Relaxed surfaces of MgTa2O6 (P42/mnm)

Miller indices refer to the conventional cell with roughly a = 4.7 Å, c = 9.2 Å. A slab's termination, or an adsorbate's site, needn't be the most stable one. Unless it was free, the lattice is the bulk crystal's, which may come from another functional.

A (100) slab with H2O added as an adsorbate (2 H, 8 Mg, 49 O and 16 Ta atoms), relaxed in r2SCAN with the first 24 atoms held:
75
Lattice="-9.4483 0 0 -4.7241 -9.1911 0 0 0 23.8979" pbc="T T F"
O -8.865 -7.516 6.111
O -4.141 -7.516 6.111
O -8.863 -1.676 6.111
O -4.139 -1.676 6.111
O -8.578 -4.596 6.238
O -3.854 -4.596 6.239
Mg -9.35 -0.001 7.089
Mg -4.626 0 7.089
Ta -9.26 -6.13 7.195
Ta -4.536 -6.13 7.196
Ta -9.259 -3.061 7.196
Ta -4.535 -3.061 7.196
O -10.507 -4.595 7.821
O -5.784 -4.594 7.82
O -10.501 -7.545 8.046
O -5.778 -7.545 8.046
O -5.776 -1.643 8.046
O -1.051 -1.643 8.046
O -8.041 -6.192 8.617
O -3.317 -6.192 8.617
O -8.04 -2.999 8.617
O -3.316 -2.999 8.618
O -7.975 0 8.66
O -3.251 0.001 8.66
Ta -11.697 -7.656 9.522
Ta -6.99 -7.642 9.54
Mg -11.664 -4.585 9.467
Mg -6.964 -4.603 9.496
Ta -6.985 -1.51 9.511
Ta -2.264 -1.513 9.513
O -10.813 -9.188 10.393
O -6.098 -9.184 10.395
O -10.792 -6.197 10.429
O -10.761 -2.971 10.427
O -6.054 -2.984 10.435
O -6.028 -6.226 10.452
O -13.122 -7.594 10.983
O -8.439 -7.572 10.987
O -8.463 -4.638 10.999
O -3.715 -4.597 10.975
O -8.396 -1.612 10.958
O -3.695 -1.602 10.962
Ta -9.288 -3.138 11.823
Ta -4.612 -3.082 11.834
Mg -9.356 -0.034 11.82
Ta -4.556 -6.121 11.904
Mg -9.369 -9.181 11.959
Ta -9.473 -6.221 11.984
O -10.334 -4.579 12.727
O -5.585 -4.607 12.727
O -0.962 -1.63 12.735
O -10.509 -7.585 12.828
O -5.634 -7.59 12.775
O -5.679 -1.6 12.76
O -3.416 -2.952 13.331
O -8.113 -6.222 13.367
O -3.322 -6.146 13.364
O -8.108 -2.976 13.357
O -8.162 -9.168 13.615
O -8.318 -0.138 13.622
Ta -2.18 -1.534 14.135
Ta -6.895 -7.642 14.161
Ta -6.853 -1.59 14.205
Mg -6.976 -4.623 14.269
Mg -11.639 -4.516 14.272
H -9.05 -0.029 14.267
Ta -11.723 -7.49 14.561
O -6.094 -9.187 15.026
O -6.252 -0.011 15.123
O -10.835 -6.095 15.226
O -6.431 -6.301 15.296
O -6.395 -2.959 15.26
O -1.777 -2.859 15.287
O -13.228 -7.512 15.695
H -4.585 -7.011 15.881

A (100) slab with H2O added as an adsorbate (2 H, 8 Mg, 49 O and 16 Ta atoms), relaxed in r2SCAN with the first 24 atoms held:
75
Lattice="-9.4483 0 0 -4.7241 -9.1911 0 0 0 23.8979" pbc="T T F"
O -8.865 -7.516 6.111
O -4.141 -7.516 6.111
O -8.863 -1.676 6.111
O -4.139 -1.676 6.111
O -8.578 -4.596 6.238
O -3.854 -4.596 6.239
Mg -9.35 -0.001 7.089
Mg -4.626 0 7.089
Ta -9.26 -6.13 7.195
Ta -4.536 -6.13 7.196
Ta -9.259 -3.061 7.196
Ta -4.535 -3.061 7.196
O -10.507 -4.595 7.821
O -5.784 -4.594 7.82
O -10.501 -7.545 8.046
O -5.778 -7.545 8.046
O -5.776 -1.643 8.046
O -1.051 -1.643 8.046
O -8.041 -6.192 8.617
O -3.317 -6.192 8.617
O -8.04 -2.999 8.617
O -3.316 -2.999 8.618
O -7.975 0 8.66
O -3.251 0.001 8.66
Ta -11.7 -7.661 9.526
Ta -6.978 -7.669 9.524
Mg -11.688 -4.585 9.484
Mg -6.952 -4.597 9.466
Ta -6.992 -1.511 9.509
Ta -2.261 -1.527 9.53
O -10.78 -6.206 10.445
O -6.058 -6.208 10.435
O -10.774 -2.977 10.441
O -6.07 -2.981 10.441
O -6.096 0 10.403
O -1.368 -0.003 10.401
O -13.148 -7.57 10.93
O -8.42 -7.585 10.957
O -8.443 -4.595 10.984
O -3.749 -4.549 10.999
O -8.413 -1.613 10.96
O -3.705 -1.62 10.99
Ta -4.58 -6.076 11.84
Mg -14.025 -9.169 11.908
Ta -9.328 -6.117 11.869
Ta -9.315 -3.075 11.874
Ta -4.719 -3.015 11.922
Mg -4.628 -0.004 11.943
O -10.319 -4.599 12.732
O -5.618 -4.605 12.736
O -10.365 -7.589 12.783
O -5.658 -7.577 12.768
O -5.746 -1.611 12.841
O -0.951 -1.589 12.751
O -8.106 -6.241 13.343
O -3.371 -6.22 13.304
O -8.13 -2.99 13.364
O -3.426 -2.978 13.394
O -12.84 -9.114 13.531
O -3.414 -0.005 13.586
Ta -2.202 -1.571 14.13
Ta -11.608 -7.666 14.181
Ta -6.874 -7.667 14.173
Mg -11.703 -4.605 14.29
Mg -6.95 -4.64 14.28
Ta -6.987 -1.566 14.376
O -1.443 -0.041 15.115
O -6.207 -0.001 15.176
O -11.279 -6.272 15.296
O -6.483 -6.312 15.294
O -6.384 -3.006 15.269
O -1.651 -2.901 15.253
H -9.341 -0.742 15.598
O -8.691 -1.47 15.751
H -9.266 -2.252 15.86

A (100) slab with NH3 added as an adsorbate (3 H, 8 Mg, 1 N, 48 O and 16 Ta atoms), relaxed in r2SCAN with the first 24 atoms held:
76
Lattice="-9.4483 0 0 -4.7241 -9.1911 0 0 0 23.8979" pbc="T T F"
O -8.865 -7.516 6.111
O -4.141 -7.516 6.111
O -8.863 -1.676 6.111
O -4.139 -1.676 6.111
O -8.578 -4.596 6.238
O -3.854 -4.596 6.239
Mg -9.35 -0.001 7.089
Mg -4.626 0 7.089
Ta -9.26 -6.13 7.195
Ta -4.536 -6.13 7.196
Ta -9.259 -3.061 7.196
Ta -4.535 -3.061 7.196
O -10.507 -4.595 7.821
O -5.784 -4.594 7.82
O -10.501 -7.545 8.046
O -5.778 -7.545 8.046
O -5.776 -1.643 8.046
O -1.051 -1.643 8.046
O -8.041 -6.192 8.617
O -3.317 -6.192 8.617
O -8.04 -2.999 8.617
O -3.316 -2.999 8.618
O -7.975 0 8.66
O -3.251 0.001 8.66
Ta -11.709 -7.673 9.515
Ta -6.986 -7.663 9.53
Mg -11.68 -4.594 9.471
Mg -6.955 -4.595 9.475
Ta -6.985 -1.525 9.529
Ta -2.26 -1.515 9.515
O -10.786 -6.21 10.437
O -6.048 -6.208 10.445
O -10.783 -2.98 10.435
O -6.046 -2.981 10.442
O -6.09 0.001 10.398
O -1.366 0 10.398
O -13.139 -7.574 10.962
O -8.418 -7.565 10.954
O -8.45 -4.595 10.99
O -3.715 -4.596 11.015
O -8.417 -1.624 10.954
O -3.69 -1.616 10.963
Mg -9.316 -9.182 11.912
Ta -9.37 -6.099 11.878
Ta -4.616 -6.118 11.879
Ta -9.369 -3.089 11.877
Ta -4.616 -3.07 11.879
Mg -9.316 -0.007 11.912
O -10.344 -4.595 12.72
O -5.609 -4.595 12.738
O -10.397 -7.6 12.775
O -5.686 -7.603 12.768
O -5.69 -1.589 12.765
O -0.953 -1.592 12.772
O -3.443 -6.28 13.389
O -8.143 -6.227 13.353
O -8.148 -2.962 13.356
O -3.448 -2.91 13.392
O -8.148 -9.174 13.575
O -8.146 -0.02 13.574
Ta -11.62 -7.663 14.191
Ta -6.906 -7.652 14.184
Ta -6.905 -1.543 14.185
Ta -2.173 -1.531 14.192
Mg -7.049 -4.596 14.25
Mg -2.546 -4.598 14.61
O -6.229 -9.171 15.157
O -6.227 -0.024 15.155
O -11.207 -6.33 15.327
O -6.496 -6.261 15.281
O -6.487 -2.943 15.27
O -1.759 -2.866 15.325
H -4.75 -5.387 16.043
H -4.732 -3.778 16.045
N -4.114 -4.59 16.057
H -3.654 -4.596 16.962

A (100) slab with NH3 added as an adsorbate (3 H, 8 Mg, 1 N, 48 O and 16 Ta atoms), relaxed in r2SCAN with the first 24 atoms held:
76
Lattice="-9.4483 0 0 -4.7241 -9.1911 0 0 0 23.8979" pbc="T T F"
O -8.865 -7.516 6.111
O -4.141 -7.516 6.111
O -8.863 -1.676 6.111
O -4.139 -1.676 6.111
O -8.578 -4.596 6.238
O -3.854 -4.596 6.239
Mg -9.35 -0.001 7.089
Mg -4.626 0 7.089
Ta -9.26 -6.13 7.195
Ta -4.536 -6.13 7.196
Ta -9.259 -3.061 7.196
Ta -4.535 -3.061 7.196
O -10.507 -4.595 7.821
O -5.784 -4.594 7.82
O -10.501 -7.545 8.046
O -5.778 -7.545 8.046
O -5.776 -1.643 8.046
O -1.051 -1.643 8.046
O -8.041 -6.192 8.617
O -3.317 -6.192 8.617
O -8.04 -2.999 8.617
O -3.316 -2.999 8.618
O -7.975 0 8.66
O -3.251 0.001 8.66
Ta -11.704 -7.666 9.521
Ta -6.979 -7.671 9.524
Mg -11.687 -4.585 9.485
Mg -6.954 -4.598 9.467
Ta -6.987 -1.518 9.513
Ta -2.261 -1.526 9.53
O -10.782 -6.205 10.444
O -6.058 -6.21 10.435
O -6.069 -2.986 10.432
O -6.095 0 10.398
O -1.369 -0.003 10.405
O -10.771 -2.972 10.453
O -13.148 -7.575 10.933
O -8.423 -7.578 10.952
O -8.442 -4.585 10.998
O -3.745 -4.556 10.994
O -8.409 -1.617 10.973
O -3.706 -1.621 10.973
Ta -4.583 -6.078 11.836
Mg -14.026 -9.17 11.92
Ta -9.334 -6.112 11.864
Ta -9.322 -3.069 11.889
Ta -4.709 -3.013 11.921
Mg -4.627 -0.003 11.927
O -10.324 -4.597 12.738
O -5.619 -4.605 12.728
O -10.37 -7.588 12.78
O -5.657 -7.579 12.778
O -5.743 -1.601 12.807
O -0.946 -1.584 12.777
O -8.115 -6.238 13.34
O -3.372 -6.223 13.302
O -8.141 -2.982 13.402
O -3.429 -2.966 13.381
O -12.841 -9.13 13.546
O -3.418 -0.004 13.556
Ta -11.614 -7.673 14.175
Ta -6.89 -7.665 14.17
Ta -2.204 -1.558 14.155
Mg -11.719 -4.61 14.287
Mg -6.941 -4.638 14.271
Ta -6.963 -1.579 14.367
O -6.305 -3.011 15.243
O -6.201 -0.005 15.18
O -1.51 -0.027 15.151
O -11.3 -6.286 15.305
O -6.503 -6.307 15.297
O -1.703 -2.914 15.265
H -9.235 -2.301 15.933
H -9.167 -0.691 15.95
N -8.575 -1.521 15.983
H -8.125 -1.561 16.892

A (100) slab (8 Mg, 48 O and 16 Ta atoms), relaxed in r2SCAN with the first 24 atoms held:
72
Lattice="-9.4483 0 0 -4.7241 -9.1911 0 0 0 23.8979" pbc="T T F"
O -8.865 -7.516 6.111
O -4.141 -7.516 6.111
O -8.863 -1.676 6.111
O -4.139 -1.676 6.111
O -8.578 -4.596 6.238
O -3.854 -4.596 6.239
Mg -9.35 -0.001 7.089
Mg -4.626 0 7.089
Ta -9.26 -6.13 7.195
Ta -4.536 -6.13 7.196
Ta -9.259 -3.061 7.196
Ta -4.535 -3.061 7.196
O -10.507 -4.595 7.821
O -5.784 -4.594 7.82
O -10.501 -7.545 8.046
O -5.778 -7.545 8.046
O -5.776 -1.643 8.046
O -1.051 -1.643 8.046
O -8.041 -6.192 8.617
O -3.317 -6.192 8.617
O -8.04 -2.999 8.617
O -3.316 -2.999 8.618
O -7.975 0 8.66
O -3.251 0.001 8.66
Ta -11.707 -7.667 9.524
Ta -6.983 -7.667 9.524
Mg -11.681 -4.594 9.474
Mg -6.957 -4.594 9.473
Ta -6.983 -1.52 9.521
Ta -2.258 -1.52 9.522
O -10.786 -6.21 10.443
O -6.061 -6.209 10.443
O -10.784 -2.979 10.442
O -6.06 -2.98 10.442
O -6.094 0 10.403
O -1.37 0.001 10.403
O -13.146 -7.575 10.957
O -8.422 -7.575 10.957
O -8.457 -4.595 10.996
O -3.732 -4.595 10.997
O -8.423 -1.614 10.957
O -3.699 -1.614 10.956
Mg -14.042 -9.19 11.925
Mg -9.319 -9.189 11.924
Ta -9.345 -6.115 11.879
Ta -4.621 -6.115 11.879
Ta -9.344 -3.072 11.877
Ta -4.621 -3.072 11.876
O -10.338 -4.595 12.739
O -5.613 -4.595 12.739
O -10.401 -7.595 12.782
O -5.677 -7.595 12.783
O -5.678 -1.596 12.781
O -0.954 -1.597 12.782
O -8.138 -6.238 13.353
O -3.413 -6.239 13.352
O -8.138 -2.952 13.355
O -3.414 -2.95 13.352
O -8.145 -9.19 13.578
O -8.144 0.001 13.579
Ta -11.621 -7.657 14.203
Ta -6.897 -7.657 14.204
Ta -6.897 -1.534 14.204
Ta -2.174 -1.534 14.204
Mg -11.713 -4.595 14.31
Mg -6.989 -4.594 14.309
O -6.215 0 15.161
O -1.492 0 15.161
O -11.226 -6.271 15.288
O -6.501 -6.27 15.288
O -6.501 -2.919 15.288
O -1.78 -2.919 15.288
